Relaxed structures: TaMo4Si3

One point defect at a time was put into TaMo4Si3: Si vacancy (next to 8 Mo and 2 Si); Si vacancy (next to 8 Mo and 2 Ta); Ta vacancy. The perfect cell has 32 atoms. Its lattice was held, and the atoms relaxed.

TaMo4Si3 (C2/c), relaxed in r2SCAN:
{"group": "C2/c", "cell": {"a": 10.877, "b": 9.669, "c": 4.981, "beta": 117.26}, "sites": [["Mo", "8f", 0.0721, 0.2234, 0.5719], ["Mo", "8f", 0.2235, 0.072, 0.2234], ["Si", "4e", 0, 0.0001, 0.75], ["Si", "8f", 0.172, 0.3279, 0.1721], ["Ta", "4e", 0, 0.5, 0.75]]}

TaMo4Si3 (C2/c), relaxed in PBEsol:
{"group": "C2/c", "cell": {"a": 10.833, "b": 9.633, "c": 4.957, "beta": 117.23}, "sites": [["Mo", "8f", 0.0724, 0.2238, 0.5722], ["Mo", "8f", 0.2238, 0.0723, 0.2238], ["Si", "4e", 0, 0.0001, 0.75], ["Si", "8f", 0.1719, 0.3281, 0.172], ["Ta", "4e", 0, 0.4999, 0.75]]}

A neutral Si vacancy (next to 8 Mo and 2 Si) in TaMo4Si3 (C2/c), 32-atom cell, relaxed in r2SCAN:
{"group": "C2", "cell": {"a": 10.877, "b": 9.669, "c": 9.963, "beta": 117.26}, "sites": [["Mo", "4c", 0.0707, 0.7767, 0.1557], ["Mo", "4c", 0.0717, 0.2233, 0.411], ["Mo", "4c", 0.072, 0.7765, 0.6619], ["Mo", "4c", 0.0723, 0.2251, 0.9134], ["Mo", "4c", 0.2228, 0.9275, 0.4865], ["Mo", "4c", 0.2237, 0.0721, 0.7369], ["Mo", "4c", 0.2242, 0.0707, 0.2347], ["Mo", "4c", 0.2248, 0.9288, 0.9906], ["Si", "2b", 0, 0.9998, 0.5], ["Si", "4c", 0.0001, 0.0002, 0.2411], ["Si", "4c", 0.1721, 0.3266, 0.2071], ["Si", "4c", 0.1722, 0.6719, 0.4629], ["Si", "4c", 0.1722, 0.6724, 0.9592], ["Si", "4c", 0.1726, 0.3282, 0.7147], ["Ta", "2a", 0, 0.5016, 0], ["Ta", "2b", 0, 0.4986, 0.5], ["Ta", "4c", 0.0019, 0.4999, 0.2507]]}

A neutral Si vacancy (next to 8 Mo and 2 Si) in TaMo4Si3 (C2/c), 32-atom cell, relaxed in PBEsol:
{"group": "C2", "cell": {"a": 10.833, "b": 9.633, "c": 9.913, "beta": 117.23}, "sites": [["Mo", "4c", 0.0713, 0.7766, 0.656], ["Mo", "4c", 0.0719, 0.2235, 0.9109], ["Mo", "4c", 0.0721, 0.7764, 0.1622], ["Mo", "4c", 0.0723, 0.2249, 0.4136], ["Mo", "4c", 0.223, 0.9274, 0.9862], ["Mo", "4c", 0.2237, 0.0723, 0.2371], ["Mo", "4c", 0.2244, 0.0712, 0.7346], ["Mo", "4c", 0.2247, 0.9285, 0.4906], ["Si", "2a", 0, 0.9998, 0], ["Si", "4c", 0.0001, 0.0002, 0.7398], ["Si", "4c", 0.1721, 0.3267, 0.7075], ["Si", "4c", 0.1721, 0.6719, 0.9627], ["Si", "4c", 0.1722, 0.6723, 0.4594], ["Si", "4c", 0.1725, 0.3283, 0.2145], ["Ta", "2a", 0, 0.4986, 0], ["Ta", "2b", 0, 0.5014, 0.5], ["Ta", "4c", 0.0019, 0.4999, 0.7507]]}

A neutral Si vacancy (next to 8 Mo and 2 Ta) in TaMo4Si3 (C2/c), 32-atom cell, relaxed in r2SCAN:
31
Lattice="-4.8347 4.8347 2.4907 4.8347 4.8347 2.4907 0 0 -9.9626" pbc="T T T"
Mo 0.711 2.169 -7.485
Si -1.616 3.215 -7.485
Mo 2.653 4.13 -7.468
Si -0.002 0.003 -6.226
Si 4.816 4.848 -6.226
Ta 0.088 4.921 -6.239
Mo -0.702 2.175 -4.984
Si 1.661 3.167 -4.991
Mo -2.66 4.14 -4.984
Mo 2.668 5.539 -4.972
Si -1.65 6.498 -4.999
Mo 0.703 7.512 -4.969
Ta -0.01 4.826 -3.741
Mo 0.675 2.165 -2.477
Si -1.694 3.145 -2.479
Mo 2.671 4.124 -2.499
Mo -2.673 5.517 -2.474
Si 1.655 6.485 -2.487
Mo -0.695 7.512 -2.497
Ta -0.009 4.832 -1.242
Mo -0.788 2.228 0.003
Si 1.635 3.163 0.008
Mo -2.61 4.02 0.007
Mo 2.672 5.49 -0.012
Si -1.694 6.464 0.015
Mo 0.651 7.498 -0.012
Si 0.01 9.649 1.246
Ta 0.098 4.931 1.262
Mo -2.663 5.536 2.48
Mo -0.722 7.484 2.489
Si -0.006 9.66 3.737

A neutral Si vacancy (next to 8 Mo and 2 Ta) in TaMo4Si3 (C2/c), 32-atom cell, relaxed in PBEsol:
31
Lattice="-4.8165 4.8165 2.4783 4.8165 4.8165 2.4783 0 0 -9.9131" pbc="T T T"
Mo 0.707 2.163 -7.447
Si -1.606 3.205 -7.444
Mo 2.639 4.125 -7.431
Si -0.001 0.002 -6.195
Si 4.798 4.829 -6.195
Ta 0.089 4.908 -6.208
Mo -0.699 2.17 -4.959
Si 1.656 3.159 -4.969
Mo -2.646 4.125 -4.959
Si -1.644 6.482 -4.974
Mo 2.655 5.527 -4.947
Mo 0.71 7.482 -4.945
Ta -0.01 4.81 -3.722
Mo 0.671 2.161 -2.465
Si -1.687 3.135 -2.471
Mo 2.659 4.105 -2.487
Mo -2.66 5.5 -2.463
Si 1.65 6.461 -2.472
Mo -0.693 7.48 -2.484
Ta -0.01 4.811 -1.236
Mo -0.796 2.21 0.002
Si 1.629 3.146 0.009
Mo -2.61 3.992 0.006
Mo 2.658 5.474 -0.011
Si -1.691 6.433 0.016
Mo 0.653 7.463 -0.009
Si 0.01 9.613 1.24
Ta 0.099 4.912 1.256
Mo -2.652 5.511 2.467
Mo -0.712 7.455 2.476
Si -0.006 9.623 3.718

A neutral Ta vacancy in TaMo4Si3 (C2/c), 32-atom cell, relaxed in r2SCAN:
{"group": "C2", "cell": {"a": 10.877, "b": 9.669, "c": 9.963, "beta": 117.26}, "sites": [["Mo", "4c", 0.0711, 0.2232, 0.162], ["Mo", "4c", 0.0743, 0.7758, 0.4128], ["Mo", "4c", 0.0759, 0.7762, 0.9099], ["Mo", "4c", 0.0775, 0.2249, 0.6644], ["Mo", "4c", 0.2214, 0.9272, 0.7343], ["Mo", "4c", 0.2227, 0.0765, 0.9883], ["Mo", "4c", 0.2249, 0.9224, 0.2361], ["Mo", "4c", 0.2254, 0.0736, 0.4872], ["Si", "2a", 0, 0.9978, 0], ["Si", "2b", 0, 0.0026, 0.5], ["Si", "4c", 0.0028, 0, 0.2522], ["Si", "4c", 0.1627, 0.6636, 0.1838], ["Si", "4c", 0.1633, 0.3387, 0.9811], ["Si", "4c", 0.1684, 0.33, 0.4573], ["Si", "4c", 0.1694, 0.6681, 0.7122], ["Ta", "2b", 0, 0.4999, 0.5], ["Ta", "4c", 0.0006, 0.4996, 0.2345]]}

A neutral Ta vacancy in TaMo4Si3 (C2/c), 32-atom cell, relaxed in PBEsol:
{"group": "C2", "cell": {"a": 10.833, "b": 9.633, "c": 9.913, "beta": 117.23}, "sites": [["Mo", "4c", 0.0714, 0.2234, 0.6624], ["Mo", "4c", 0.0745, 0.7754, 0.9128], ["Mo", "4c", 0.0757, 0.7767, 0.4097], ["Mo", "4c", 0.078, 0.2251, 0.1646], ["Mo", "4c", 0.2214, 0.9271, 0.2341], ["Mo", "4c", 0.2222, 0.0766, 0.4882], ["Mo", "4c", 0.2253, 0.9221, 0.7364], ["Mo", "4c", 0.2259, 0.0735, 0.9876], ["Si", "2a", 0, 0.0025, 0], ["Si", "2b", 0, 0.9979, 0.5], ["Si", "4c", 0.0029, 0.0002, 0.7522], ["Si", "4c", 0.1624, 0.6633, 0.6824], ["Si", "4c", 0.1634, 0.3389, 0.4814], ["Si", "4c", 0.1682, 0.3298, 0.9572], ["Si", "4c", 0.1695, 0.668, 0.2123], ["Ta", "2a", 0, 0.4999, 0], ["Ta", "4c", 0.0005, 0.4997, 0.734]]}
